Relaxed surfaces of V3CrC (C2/m)

Miller indices refer to the conventional cell with roughly a = 9.1 Å, b = 4.1 Å, c = 6.6 Å, beta = 112.5°. A slab's termination, or an adsorbate's site, needn't be the most stable one. Unless it was free, the lattice is the bulk crystal's, which may come from another functional.

A (010) slab (12 C, 12 Cr and 36 V atoms), relaxed in r2SCAN:
60
Lattice="6.6516 0 0 -3.1778 8.4004 0 0 0 24.829" pbc="T T F"
C 0.894 1.138 7.127
C 2.58 7.262 7.127
V 2.871 1.197 7.349
V 0.603 7.204 7.349
V 5.604 0.869 7.412
V 0.699 3.081 7.4
Cr 4.372 3.219 7.404
Cr -0.899 5.181 7.404
V 2.774 5.319 7.4
V -2.13 7.532 7.412
Cr 4.115 0.985 9.336
V 0.971 1.112 9.34
V -1.114 3.02 9.336
V 2.832 3.285 9.33
V 0.642 5.115 9.33
V 4.588 5.381 9.336
V 2.503 7.288 9.34
Cr -0.642 7.415 9.336
C 0.864 3.112 9.352
C 2.61 5.288 9.352
V 5.577 0.912 11.406
C 0.878 1.072 11.387
V 2.844 1.165 11.399
V 0.788 3.064 11.382
Cr 4.261 3.202 11.393
Cr -0.787 5.199 11.393
V 2.686 5.336 11.382
V 0.63 7.235 11.399
C 2.596 7.328 11.387
V -2.103 7.489 11.406
Cr 4.127 0.998 13.436
V 0.949 1.136 13.447
V -1.107 3.035 13.43
C 0.859 3.128 13.442
V 2.812 3.289 13.423
V 0.662 5.112 13.423
C 2.615 5.272 13.442
V 4.581 5.365 13.43
V 2.524 7.264 13.447
Cr -0.654 7.402 13.436
V 5.557 0.915 15.499
C 0.873 1.088 15.477
V 2.851 1.181 15.493
V 0.766 3.088 15.489
Cr 4.273 3.215 15.493
Cr -0.799 5.185 15.493
V 2.708 5.313 15.489
V 0.622 7.22 15.493
C 2.601 7.313 15.477
V -2.083 7.485 15.499
Cr 4.016 0.981 17.425
V 1.037 1.119 17.429
V 2.785 3.332 17.417
V 0.689 5.069 17.417
V 2.436 7.281 17.429
Cr -0.542 7.419 17.425
V -1.134 3.004 17.48
V 4.608 5.397 17.48
C 0.843 3.062 17.702
C 2.631 5.338 17.702

A (100) slab (6 C, 6 Cr and 18 V atoms), relaxed in r2SCAN:
30
Lattice="4.1076 0 0 0 6.6516 0 0 0 25.3285" pbc="T T F"
C 0 4.079 7.202
Cr 2.054 0.706 7.525
V 0 2.114 7.488
V 2.054 4.115 7.521
V 0 6.025 7.616
V 2.054 2.091 9.406
V 0 3.995 9.427
C 2.054 4.067 9.464
Cr 0 0.811 9.614
V 2.054 6.022 9.642
V 2.054 3.858 11.458
Cr 0 2.411 11.56
C 2.054 5.811 11.639
V 0 5.851 11.69
V 2.054 1.119 11.757
V 0 3.795 13.571
V 2.054 5.715 13.638
C 0 5.755 13.689
Cr 2.054 2.504 13.768
V 0 1.057 13.871
Cr 2.054 4.104 15.714
V 0 5.545 15.686
C 0 0.848 15.864
V 2.054 0.919 15.902
V 0 2.824 15.922
V 2.054 5.541 17.712
V 0 0.8 17.808
V 2.054 2.801 17.841
Cr 0 4.209 17.804
C 2.054 0.836 18.126

A (10-1) slab (8 C, 8 Cr and 24 V atoms), relaxed in r2SCAN:
40
Lattice="4.1076 0 0 0 8.9814 0 0 0 27.069" pbc="T T F"
V 0 6.282 7.486
V 2.054 4.5 8.112
C 2.054 2.561 8.29
Cr 2.054 6.965 8.605
V 0 2.541 8.66
C 0 0.65 9.041
V 2.054 0.81 9.246
Cr 0 5.105 9.377
V 0 7.758 9.677
V 2.054 3.188 10.329
V 2.054 5.737 10.516
V 0 1.235 11.097
Cr 0 3.807 11.547
C 0 8.292 11.599
V 2.054 8.253 11.666
V 0 6.409 12.27
Cr 2.054 1.826 12.416
C 2.054 6.378 12.362
V 2.054 4.423 12.842
V 0 8.9 13.5
V 0 2.434 13.57
V 2.054 6.912 14.227
Cr 2.054 0.527 14.653
C 2.054 4.956 14.707
V 0 4.926 14.799
V 2.054 3.082 15.403
C 0 3.043 15.47
Cr 0 7.528 15.522
V 0 1.119 15.972
V 2.054 5.598 16.553
V 2.054 8.147 16.74
V 0 3.577 17.392
Cr 0 6.23 17.692
V 2.054 1.544 17.823
C 0 1.704 18.028
V 0 8.794 18.409
Cr 2.054 4.37 18.464
C 2.054 8.774 18.779
V 2.054 6.835 18.957
V 0 5.053 19.583

A (10-2) slab (14 C, 14 Cr and 42 V atoms), relaxed in r2SCAN:
70
Lattice="4.1076 0 0 0 16.8034 0 0 0 25.204" pbc="T T F"
V 0 1.161 7.351
C 2.054 5.105 7.393
C 0 7.22 7.429
V 2.054 3.132 7.479
V 0 5.267 7.73
Cr 2.054 16.126 7.732
V 2.054 7.07 7.756
V 0 9.104 7.956
V 2.054 11.201 7.97
Cr 0 13.436 7.975
V 2.054 13.682 8.882
V 0 15.784 9.002
C 0 0.981 9.24
Cr 0 11.432 9.214
V 2.054 0.973 9.343
C 2.054 3.026 9.343
Cr 2.054 9.282 9.306
V 0 2.958 9.414
V 2.054 5.03 9.542
V 0 7.116 9.546
V 0 9.417 10.631
V 2.054 11.55 10.667
V 0 13.601 10.745
C 2.054 13.525 10.849
Cr 2.054 7.262 10.903
Cr 0 5.091 10.979
C 0 15.573 10.964
V 2.054 15.521 11.065
V 0 0.757 11.207
V 2.054 2.922 11.285
V 2.054 5.238 12.259
V 0 7.33 12.362
V 2.054 9.373 12.518
Cr 2.054 0.829 12.639
Cr 0 3.05 12.565
C 0 9.315 12.59
C 2.054 11.367 12.614
V 0 11.309 12.686
V 2.054 13.352 12.842
V 0 15.444 12.945
V 0 0.957 13.919
V 2.054 3.121 13.997
V 0 5.161 14.139
C 2.054 5.109 14.24
Cr 2.054 15.591 14.225
Cr 0 13.42 14.301
C 0 7.157 14.355
V 2.054 7.081 14.459
V 0 9.132 14.537
V 2.054 11.265 14.573
V 2.054 13.566 15.658
V 0 15.652 15.662
V 2.054 0.921 15.79
C 0 0.853 15.861
V 0 2.906 15.861
Cr 0 11.4 15.898
C 2.054 2.898 15.964
Cr 2.054 9.25 15.99
V 2.054 4.898 16.202
V 0 7 16.322
Cr 2.054 7.246 17.229
V 0 9.481 17.234
V 2.054 11.578 17.248
V 0 13.612 17.448
Cr 0 4.556 17.472
V 2.054 15.415 17.473
V 0 0.746 17.725
C 2.054 13.462 17.775
C 0 15.577 17.811
V 2.054 2.717 17.853
